Relaxed structures from a DFT study of these cases:
- MoOF4 adsorbed on a full inhibitor layer of acetylacetone (enol) (bound by Hacac → C5H7O2* + ½ H2; 3.4 per nm²) on bare TiN(100)
- the reaction MoOF4 → MoOF3* + F* at a full inhibitor layer of acetylacetone (enol) (bound by Hacac → C5H7O2* + ½ H2; 3.4 per nm²) on bare TiN(100)
- the reaction [C5H7O2]* + MoOF4 → F* + [C5H7O2]MoOF3* at a full inhibitor layer of acetylacetone (enol) (bound by Hacac → C5H7O2* + ½ H2; 3.4 per nm²) on bare TiN(100)
- MoOF4 adsorbed on a full inhibitor layer of acetylacetone (enol) (bound by Hacac → C5H7O2* + ½ H2; 3.4 per nm²), less one molecule per cell, on bare TiN(100)
- the reaction MoOF4 → MoOF3* + F* at a full inhibitor layer of acetylacetone (enol) (bound by Hacac → C5H7O2* + ½ H2; 3.4 per nm²), less one molecule per cell, on bare TiN(100)

They can include metastable forms and reference structures, such as a clean host or a free molecule. Learned potentials proposed many of the starting structures, and made any amorphous part.

A slab (C30H42N80O12Ti80), relaxed in r2SCAN+rVV10 with the first 80 atoms held:
244
Lattice="13.3585 0 0 0 13.3585 0 0 0 25" pbc="T T F"
N 0 0 6
N 6.679 0 6
Ti 4.676 0.668 6
Ti 11.355 0.668 6
N 2.672 1.336 6
N 9.351 1.336 6
Ti 0.668 2.004 6
Ti 7.347 2.004 6
N 5.343 2.672 6
N 12.023 2.672 6
Ti 3.34 3.34 6
Ti 10.019 3.34 6
N 1.336 4.008 6
N 8.015 4.008 6
Ti 6.011 4.676 6
Ti 12.691 4.676 6
N 4.008 5.343 6
N 10.687 5.343 6
Ti 2.004 6.011 6
Ti 8.683 6.011 6
N 0 6.679 6
N 6.679 6.679 6
Ti 4.676 7.347 6
Ti 11.355 7.347 6
N 2.672 8.015 6
N 9.351 8.015 6
Ti 0.668 8.683 6
Ti 7.347 8.683 6
N 5.343 9.351 6
N 12.023 9.351 6
Ti 3.34 10.019 6
Ti 10.019 10.019 6
N 1.336 10.687 6
N 8.015 10.687 6
Ti 6.011 11.355 6
Ti 12.691 11.355 6
N 4.008 12.023 6
N 10.687 12.023 6
Ti 2.004 12.691 6
Ti 8.683 12.691 6
Ti 0 0 8.112
Ti 6.679 0 8.112
N 4.676 0.668 8.112
N 11.355 0.668 8.112
Ti 2.672 1.336 8.112
Ti 9.351 1.336 8.112
N 0.668 2.004 8.112
N 7.347 2.004 8.112
Ti 5.343 2.672 8.112
Ti 12.023 2.672 8.112
N 3.34 3.34 8.112
N 10.019 3.34 8.112
Ti 1.336 4.008 8.112
Ti 8.015 4.008 8.112
N 6.011 4.676 8.112
N 12.691 4.676 8.112
Ti 4.008 5.343 8.112
Ti 10.687 5.343 8.112
N 2.004 6.011 8.112
N 8.683 6.011 8.112
Ti 0 6.679 8.112
Ti 6.679 6.679 8.112
N 4.676 7.347 8.112
N 11.355 7.347 8.112
Ti 2.672 8.015 8.112
Ti 9.351 8.015 8.112
N 0.668 8.683 8.112
N 7.347 8.683 8.112
Ti 5.343 9.351 8.112
Ti 12.023 9.351 8.112
N 3.34 10.019 8.112
N 10.019 10.019 8.112
Ti 1.336 10.687 8.112
Ti 8.015 10.687 8.112
N 6.011 11.355 8.112
N 12.691 11.355 8.112
Ti 4.008 12.023 8.112
Ti 10.687 12.023 8.112
N 2.004 12.691 8.112
N 8.683 12.691 8.112
N 6.678 0.002 10.241
N 13.357 0.002 10.241
Ti 4.642 0.657 10.216
Ti 11.321 0.657 10.215
Ti 0.698 2.008 10.23
Ti 7.378 2.007 10.23
N 5.343 2.672 10.236
N 12.022 2.672 10.235
Ti 3.306 3.34 10.228
Ti 9.985 3.339 10.227
Ti 6.047 4.686 10.219
Ti 12.727 4.686 10.219
N 4.008 5.342 10.24
N 10.688 5.342 10.24
Ti 1.98 6.018 10.226
Ti 8.659 6.018 10.225
Ti 4.671 7.353 10.231
Ti 11.35 7.354 10.23
Ti 0.694 8.668 10.224
Ti 7.373 8.667 10.224
N 5.343 9.351 10.242
N 12.022 9.352 10.241
Ti 3.312 10.035 10.225
Ti 9.991 10.035 10.225
Ti 6.017 11.349 10.235
Ti 12.696 11.349 10.234
Ti 2.024 12.68 10.227
Ti 8.703 12.679 10.227
N 2.672 1.333 10.259
N 9.351 1.332 10.259
N 1.335 4.01 10.268
N 8.014 4.01 10.268
N 6.672 6.685 10.259
N 13.351 6.685 10.259
N 2.677 8.015 10.26
N 9.357 8.015 10.26
N 1.33 10.686 10.266
N 8.009 10.686 10.267
N 4.015 12.017 10.258
N 10.694 12.016 10.258
Ti 5.349 2.669 12.206
Ti 12.029 2.669 12.205
Ti 4.008 5.349 12.215
Ti 10.687 5.35 12.215
Ti 5.342 9.354 12.222
Ti 12.022 9.355 12.221
Ti 0.004 13.348 12.219
Ti 6.683 13.348 12.22
N 4.7 0.675 12.304
N 11.38 0.675 12.304
N 3.354 3.348 12.34
N 10.034 3.348 12.339
N 5.985 4.67 12.324
N 12.664 4.67 12.323
N 2.016 6.005 12.301
N 8.695 6.005 12.299
N 4.674 7.348 12.321
N 11.353 7.348 12.319
N 0.656 8.692 12.299
N 7.335 8.692 12.299
N 3.353 10.014 12.298
N 10.033 10.014 12.298
N 6.017 11.356 12.338
N 12.696 11.357 12.337
N 1.988 12.694 12.309
N 8.667 12.694 12.309
Ti 2.661 1.349 12.387
Ti 9.342 1.348 12.387
N 0.65 1.992 12.36
N 7.329 1.992 12.36
Ti 1.329 4.017 12.429
Ti 8.01 4.016 12.428
Ti 0 6.679 12.408
Ti 6.68 6.678 12.408
Ti 2.671 8.016 12.418
Ti 9.351 8.015 12.416
Ti 1.334 10.677 12.433
Ti 8.013 10.676 12.436
Ti 3.994 12.035 12.392
Ti 10.674 12.034 12.391
O 2.921 1.21 14.376
O 9.601 1.208 14.378
O 1.184 4.105 14.416
O 7.873 4.103 14.415
O 6.645 6.714 14.368
O 13.323 6.717 14.365
O 2.687 8.006 14.365
O 9.365 7.996 14.36
O 1.439 10.636 14.401
O 8.121 10.626 14.406
O 4.075 11.987 14.383
O 10.752 11.987 14.383
H 5.049 3.231 14.891
H 11.734 3.212 14.875
C 10.556 1.446 15.182
C 3.879 1.452 15.176
H 3.345 3.53 15.217
H 10.036 3.527 15.219
C 4.624 12.448 15.428
C 11.298 12.442 15.433
C 4.186 2.893 15.482
C 10.875 2.886 15.479
C 0.659 4.103 15.577
C 7.342 4.095 15.573
C 6.479 6.453 15.596
C 13.156 6.461 15.593
C 2.687 8.208 15.617
C 9.369 8.193 15.613
C 1.866 10.589 15.597
C 8.56 10.577 15.597
H 0.619 1.975 15.712
H 7.283 1.967 15.697
C 4.65 0.449 15.777
C 11.319 0.44 15.79
H 6.039 10.906 15.779
H 12.724 10.907 15.763
H 1.302 12.643 15.843
H 8.118 12.662 15.819
H 3.769 6.403 16.018
H 10.46 6.393 16.012
H 5.318 8.208 15.976
H 11.984 8.21 15.969
C 0.017 5.198 16.169
C 6.697 5.187 16.167
C 2.393 9.441 16.213
C 9.082 9.426 16.211
C 5.247 11.424 16.324
C 11.93 11.412 16.317
C 0.802 2.829 16.367
C 7.479 2.816 16.356
C 1.738 11.837 16.434
C 8.447 11.825 16.435
H 4.476 3.037 16.524
H 11.178 3.033 16.517
H 2.098 6.39 16.549
H 8.785 6.362 16.524
C 2.991 7.016 16.479
C 9.674 6.997 16.47
C 6.09 7.612 16.467
C 12.764 7.624 16.459
H 11.181 10.649 16.539
H 5.293 0.736 16.6
H 11.958 0.726 16.617
H 0.272 8.284 16.563
H 6.961 8.264 16.583
H 4.491 10.67 16.555
H 1.827 2.727 16.732
H 8.507 2.701 16.711
H 2.712 12.167 16.795
H 9.404 12.08 16.891
H 0.129 2.8 17.224
H 6.813 2.787 17.218
H 6.403 5.067 17.203
H 13.084 5.082 17.206
H 12.321 11.831 17.241
H 5.636 11.854 17.245
H 2.551 9.509 17.284
H 9.249 9.494 17.281
H 1.126 11.648 17.317
H 7.745 11.672 17.256
H 12.435 7.316 17.45
H 3.29 7.301 17.488
H 5.751 7.3 17.453
H 9.961 7.276 17.483

A slab (C30F4H42MoN80O13Ti80), relaxed in r2SCAN+rVV10 with the first 80 atoms held:
250
Lattice="13.3585 0 0 0 13.3585 0 0 0 27.5" pbc="T T F"
N 0 0 6
N 6.679 0 6
Ti 4.676 0.668 6
Ti 11.355 0.668 6
N 2.672 1.336 6
N 9.351 1.336 6
Ti 0.668 2.004 6
Ti 7.347 2.004 6
N 5.343 2.672 6
N 12.023 2.672 6
Ti 3.34 3.34 6
Ti 10.019 3.34 6
N 1.336 4.008 6
N 8.015 4.008 6
Ti 6.011 4.676 6
Ti 12.691 4.676 6
N 4.008 5.343 6
N 10.687 5.343 6
Ti 2.004 6.011 6
Ti 8.683 6.011 6
N 0 6.679 6
N 6.679 6.679 6
Ti 4.676 7.347 6
Ti 11.355 7.347 6
N 2.672 8.015 6
N 9.351 8.015 6
Ti 0.668 8.683 6
Ti 7.347 8.683 6
N 5.343 9.351 6
N 12.023 9.351 6
Ti 3.34 10.019 6
Ti 10.019 10.019 6
N 1.336 10.687 6
N 8.015 10.687 6
Ti 6.011 11.355 6
Ti 12.691 11.355 6
N 4.008 12.023 6
N 10.687 12.023 6
Ti 2.004 12.691 6
Ti 8.683 12.691 6
Ti 0 0 8.112
Ti 6.679 0 8.112
N 4.676 0.668 8.112
N 11.355 0.668 8.112
Ti 2.672 1.336 8.112
Ti 9.351 1.336 8.112
N 0.668 2.004 8.112
N 7.347 2.004 8.112
Ti 5.343 2.672 8.112
Ti 12.023 2.672 8.112
N 3.34 3.34 8.112
N 10.019 3.34 8.112
Ti 1.336 4.008 8.112
Ti 8.015 4.008 8.112
N 6.011 4.676 8.112
N 12.691 4.676 8.112
Ti 4.008 5.343 8.112
Ti 10.687 5.343 8.112
N 2.004 6.011 8.112
N 8.683 6.011 8.112
Ti 0 6.679 8.112
Ti 6.679 6.679 8.112
N 4.676 7.347 8.112
N 11.355 7.347 8.112
Ti 2.672 8.015 8.112
Ti 9.351 8.015 8.112
N 0.668 8.683 8.112
N 7.347 8.683 8.112
Ti 5.343 9.351 8.112
Ti 12.023 9.351 8.112
N 3.34 10.019 8.112
N 10.019 10.019 8.112
Ti 1.336 10.687 8.112
Ti 8.015 10.687 8.112
N 6.011 11.355 8.112
N 12.691 11.355 8.112
Ti 4.008 12.023 8.112
Ti 10.687 12.023 8.112
N 2.004 12.691 8.112
N 8.683 12.691 8.112
N -0.001 0.005 10.237
N 6.677 0.004 10.228
Ti 4.636 0.659 10.218
Ti 11.324 0.661 10.216
N 9.355 1.342 10.249
Ti 0.697 2.017 10.241
Ti 7.379 2.012 10.225
N 5.345 2.674 10.239
N 12.024 2.673 10.231
Ti 3.312 3.335 10.238
Ti 10.005 3.374 10.227
Ti 6.047 4.694 10.221
Ti 12.702 4.687 10.23
N 4.009 5.336 10.245
Ti 1.987 6.006 10.233
Ti 8.687 6.026 10.248
Ti 4.668 7.346 10.229
Ti 11.331 7.334 10.236
Ti 0.696 8.667 10.221
Ti 7.378 8.651 10.222
N 5.344 9.346 10.238
N 12.021 9.344 10.243
Ti 3.312 10.031 10.224
Ti 9.991 10.019 10.221
N 8.005 10.683 10.245
Ti 6.006 11.351 10.213
Ti 12.691 11.352 10.227
Ti 2.024 12.679 10.22
Ti 8.71 12.678 10.206
N 2.669 1.333 10.262
N 1.332 4.009 10.285
N 8.018 4.017 10.269
N 10.688 5.35 10.266
N 6.681 6.68 10.274
N 13.351 6.684 10.256
N 2.678 8.01 10.265
N 9.356 8.018 10.286
N 1.328 10.685 10.259
N 4.011 12.016 10.258
N 10.694 12.013 10.255
Ti 6.678 -0.001 12.2
Ti 5.352 2.663 12.215
Ti 12.022 2.681 12.227
Ti 4.003 5.342 12.228
Ti 5.339 9.345 12.214
Ti 12.029 9.357 12.217
Ti 13.353 13.343 12.215
N 4.702 0.668 12.319
N 11.381 0.655 12.286
N 7.348 1.994 12.334
N 10.016 3.349 12.288
N 6 4.656 12.315
N 12.685 4.667 12.279
N 2.023 5.998 12.317
N 8.7 6.035 12.32
N 4.68 7.34 12.319
N 11.342 7.38 12.327
N 0.659 8.691 12.291
N 7.335 8.683 12.315
N 3.353 10.011 12.296
N 10.016 10.018 12.287
N 5.994 11.357 12.283
N 12.687 11.356 12.326
N 1.987 12.685 12.286
N 8.671 12.706 12.275
Ti 2.664 1.33 12.411
Ti 9.345 1.319 12.361
N 0.651 1.985 12.354
N 3.35 3.341 12.369
Ti 8.031 3.989 12.414
Ti 0.029 6.671 12.39
Ti 2.673 8.024 12.431
Ti 1.335 10.683 12.422
Ti 7.988 10.707 12.366
Ti 4.011 12.019 12.416
Ti 10.672 12.011 12.408
Ti 1.327 3.993 12.48
Ti 10.686 5.392 12.49
Ti 6.688 6.672 12.493
Ti 9.341 8.081 12.573
O 9.703 1.12 14.341
H 11 3.29 14.348
F 10.808 5.34 14.287
O 0.053 6.636 14.3
O 6.616 6.567 14.349
O 7.864 10.864 14.255
O 2.795 1.115 14.37
H 12.556 2.315 14.438
O 2.678 8.064 14.383
O 1.354 10.661 14.36
O 10.67 11.79 14.392
O 4.08 11.936 14.394
O 1.094 3.992 14.504
O 7.949 3.985 14.456
H 5.86 1.812 14.574
O 9.323 8.37 14.572
C 11.56 2.518 14.865
C 10.795 1.25 14.978
H 7.523 1.63 15.135
C 6.895 3.626 15.241
C 6.594 2.17 15.312
H 4.422 3.161 15.254
C 3.507 1.284 15.412
C 6.153 6.073 15.461
C 13.116 6.452 15.516
C 8.062 10.965 15.503
C 11.161 12.227 15.489
C 2.533 8.24 15.632
C 1.603 10.581 15.603
C 4.366 12.301 15.578
H 2.779 3.26 15.711
C 0.577 4.106 15.669
C 6.058 4.726 15.748
F 8.814 5.944 15.726
H 11.858 8.131 15.672
H 8.648 12.972 15.75
C 11.337 0.22 15.764
H 11.75 2.934 15.847
C 9.144 8.721 15.788
H 6.914 12.748 15.757
C 3.673 2.684 15.887
H 5.605 10.596 15.949
H 3.361 6.299 16.018
H 12.266 10.479 16.024
H 0.524 12.389 15.955
C 4.161 0.237 16.075
H 0.897 2.012 16.117
H 5.232 7.905 16.097
C 7.852 12.313 16.109
C 13.291 5.236 16.172
C 12.656 7.661 16.247
C 2.116 9.439 16.227
H 6.212 1.916 16.297
H 0.125 8.371 16.286
C 8.505 9.89 16.251
C 1.3 11.793 16.433
Mo 8.392 4.311 16.547
C 2.781 7.064 16.532
C 5.875 7.117 16.497
C 4.915 11.246 16.49
C 11.578 11.192 16.483
H 2.19 12.422 16.502
H 11.998 0.499 16.576
C 0.703 2.947 16.642
H 10.29 7.076 16.604
O 9.682 3.242 16.657
H 5.549 4.491 16.675
H 6.833 7.582 16.743
H 1.824 6.621 16.817
H 4.086 10.615 16.819
H 10.683 10.638 16.765
H 4.016 2.753 16.918
C 9.725 7.931 16.931
H 4.585 0.459 17.046
H 13.159 2.857 17.246
H 12.946 5.18 17.197
H 7.865 12.298 17.197
H 1.523 3.13 17.339
H 12.321 7.446 17.257
H 2.138 9.459 17.311
H 8.529 10.027 17.325
H 5.453 6.7 17.408
H 3.283 7.367 17.45
H 1.005 11.526 17.447
H 12.024 11.628 17.373
H 5.403 11.667 17.366
H 10.34 8.595 17.544
H 8.918 7.565 17.567
F 7.265 3.299 17.782
F 8.457 5.398 18.108

A slab (C30F4H42MoN80O13Ti80), relaxed in r2SCAN+rVV10 with the first 80 atoms held:
250
Lattice="13.3585 0 0 0 13.3585 0 0 0 27.5" pbc="T T F"
N 0 0 6
N 6.679 0 6
Ti 4.676 0.668 6
Ti 11.355 0.668 6
N 2.672 1.336 6
N 9.351 1.336 6
Ti 0.668 2.004 6
Ti 7.347 2.004 6
N 5.343 2.672 6
N 12.023 2.672 6
Ti 3.34 3.34 6
Ti 10.019 3.34 6
N 1.336 4.008 6
N 8.015 4.008 6
Ti 6.011 4.676 6
Ti 12.691 4.676 6
N 4.008 5.343 6
N 10.687 5.343 6
Ti 2.004 6.011 6
Ti 8.683 6.011 6
N 0 6.679 6
N 6.679 6.679 6
Ti 4.676 7.347 6
Ti 11.355 7.347 6
N 2.672 8.015 6
N 9.351 8.015 6
Ti 0.668 8.683 6
Ti 7.347 8.683 6
N 5.343 9.351 6
N 12.023 9.351 6
Ti 3.34 10.019 6
Ti 10.019 10.019 6
N 1.336 10.687 6
N 8.015 10.687 6
Ti 6.011 11.355 6
Ti 12.691 11.355 6
N 4.008 12.023 6
N 10.687 12.023 6
Ti 2.004 12.691 6
Ti 8.683 12.691 6
Ti 0 0 8.112
Ti 6.679 0 8.112
N 4.676 0.668 8.112
N 11.355 0.668 8.112
Ti 2.672 1.336 8.112
Ti 9.351 1.336 8.112
N 0.668 2.004 8.112
N 7.347 2.004 8.112
Ti 5.343 2.672 8.112
Ti 12.023 2.672 8.112
N 3.34 3.34 8.112
N 10.019 3.34 8.112
Ti 1.336 4.008 8.112
Ti 8.015 4.008 8.112
N 6.011 4.676 8.112
N 12.691 4.676 8.112
Ti 4.008 5.343 8.112
Ti 10.687 5.343 8.112
N 2.004 6.011 8.112
N 8.683 6.011 8.112
Ti 0 6.679 8.112
Ti 6.679 6.679 8.112
N 4.676 7.347 8.112
N 11.355 7.347 8.112
Ti 2.672 8.015 8.112
Ti 9.351 8.015 8.112
N 0.668 8.683 8.112
N 7.347 8.683 8.112
Ti 5.343 9.351 8.112
Ti 12.023 9.351 8.112
N 3.34 10.019 8.112
N 10.019 10.019 8.112
Ti 1.336 10.687 8.112
Ti 8.015 10.687 8.112
N 6.011 11.355 8.112
N 12.691 11.355 8.112
Ti 4.008 12.023 8.112
Ti 10.687 12.023 8.112
N 2.004 12.691 8.112
N 8.683 12.691 8.112
N 0.003 0.009 10.245
N 6.675 0.003 10.225
Ti 4.635 0.674 10.227
Ti 11.33 0.66 10.214
N 9.354 1.34 10.246
Ti 7.371 2.014 10.228
N 5.345 2.674 10.237
N 12.026 2.673 10.24
Ti 10.003 3.368 10.232
Ti 6.038 4.686 10.236
Ti 12.701 4.689 10.232
Ti 1.988 6.003 10.238
Ti 8.68 6.014 10.233
Ti 4.666 7.343 10.23
Ti 11.337 7.329 10.226
Ti 0.697 8.666 10.22
Ti 7.371 8.656 10.212
N 5.34 9.346 10.234
N 12.023 9.346 10.239
Ti 3.307 10.028 10.218
Ti 9.994 10.032 10.209
N 8.005 10.683 10.244
Ti 6.009 11.349 10.21
Ti 12.699 11.358 10.226
Ti 2.026 12.69 10.228
Ti 8.71 12.677 10.199
N 2.671 1.337 10.288
Ti 0.707 2.017 10.252
Ti 3.321 3.33 10.258
N 1.334 4.008 10.29
N 8.016 4.013 10.277
N 4.008 5.335 10.252
N 10.687 5.345 10.262
N 6.677 6.679 10.263
N 13.353 6.684 10.259
N 2.676 8.008 10.266
N 9.356 8.017 10.266
N 1.329 10.689 10.259
N 4.011 12.019 10.252
N 10.698 12.017 10.252
Ti 12.009 2.68 12.225
Ti 4.012 5.348 12.242
Ti 5.341 9.346 12.207
Ti 12.027 9.36 12.21
Ti 6.676 13.341 12.193
Ti 0 13.356 12.226
N 4.705 0.661 12.326
N 11.383 0.662 12.297
N 7.364 1.989 12.312
Ti 5.358 2.661 12.25
N 10.019 3.339 12.318
N 6.007 4.671 12.338
N 12.674 4.67 12.3
N 2.017 6.003 12.317
N 8.685 6.024 12.293
N 4.678 7.344 12.331
N 11.347 7.378 12.305
N 0.655 8.694 12.286
N 7.326 8.695 12.276
N 3.347 10.004 12.281
N 10.023 10.023 12.263
N 6.006 11.351 12.289
N 12.689 11.359 12.32
N 1.995 12.696 12.307
N 8.667 12.689 12.253
Ti 9.334 1.311 12.364
N 0.655 1.991 12.382
N 3.346 3.346 12.38
Ti 8.027 4.005 12.398
Ti 0.012 6.682 12.396
Ti 2.666 8.026 12.441
Ti 1.332 10.686 12.422
Ti 7.997 10.706 12.389
Ti 4.007 12.012 12.398
Ti 10.682 12.007 12.401
Ti 2.692 1.321 12.484
Ti 1.33 3.996 12.492
Ti 10.683 5.379 12.478
Ti 6.694 6.684 12.484
Ti 9.34 8.057 12.453
O 9.568 0.971 14.306
H 6.568 1.97 14.306
F 10.657 5.447 14.276
O 6.716 6.719 14.348
O 13.336 6.72 14.327
O 7.951 10.836 14.295
O 4.057 11.88 14.327
H 4.925 2.793 14.382
O 2.589 8.077 14.384
O 9.204 8.272 14.381
O 1.333 10.679 14.356
O 10.704 11.76 14.375
O 2.911 1.197 14.508
O 1.1 4.06 14.49
H 12.054 2.651 14.654
H 10.378 3.296 14.673
O 7.847 4.085 14.69
C 5.898 2.607 14.878
C 10.562 1.204 15.065
C 11.06 2.596 15.132
C 6.599 3.876 15.231
C 6.027 6.337 15.399
C 12.833 6.402 15.449
H 11.437 7.987 15.528
C 4.382 12.12 15.532
C 11.108 12.198 15.504
C 3.489 1.109 15.64
C 0.413 4.091 15.57
H 4.783 8.049 15.642
C 2.279 8.162 15.615
C 8.881 8.4 15.609
C 1.447 10.534 15.613
C 8.119 10.786 15.555
C 5.85 5.031 15.74
H 5.658 10.425 15.728
C 11.187 0.196 15.813
H 5.648 2.048 15.77
H 0.825 2.014 15.975
C 12.992 5.15 16.033
H 3.083 6.206 15.95
H 9.596 6.433 15.993
H 0.45 12.388 15.986
H 7.003 12.562 15.974
H 3.049 3.16 16.099
H 12.229 10.472 16.072
H 8.728 12.755 16.063
C 4.194 13.356 16.139
H 11.211 2.92 16.155
C 5.515 7.477 16.216
C 12.151 7.498 16.193
C 1.804 9.329 16.23
C 8.458 9.601 16.205
C 4.91 10.961 16.315
C 7.917 12.063 16.304
H 6.343 8.157 16.427
C 0.485 2.907 16.497
C 2.47 6.942 16.468
C 9.01 7.202 16.48
H 12.907 8.239 16.467
H 4.086 10.264 16.489
C 11.495 11.156 16.503
C 1.197 11.749 16.456
H 2.121 12.328 16.521
C 3.405 2.264 16.601
F 9.709 4.476 16.592
H 5.201 4.814 16.581
H 11.759 0.493 16.684
H 1.503 6.485 16.683
H 8.02 6.786 16.685
H 10.606 10.559 16.72
O 8.536 2.054 16.757
Mo 7.996 3.636 16.759
H 12.885 2.727 16.974
H 12.472 4.99 16.968
H 4.366 2.455 17.08
H 11.649 7.139 17.086
H 4.568 0.103 17.151
H 5.08 7.147 17.156
H 1.18 3.142 17.3
H 1.731 9.301 17.311
H 8.4 9.598 17.286
H 5.332 11.257 17.273
H 2.72 1.994 17.406
H 2.92 7.2 17.426
H 11.874 11.585 17.427
H 7.889 11.919 17.383
H 9.428 7.454 17.455
H 0.893 11.489 17.468
F 6.328 3.046 17.65
F 8.024 4.663 18.343
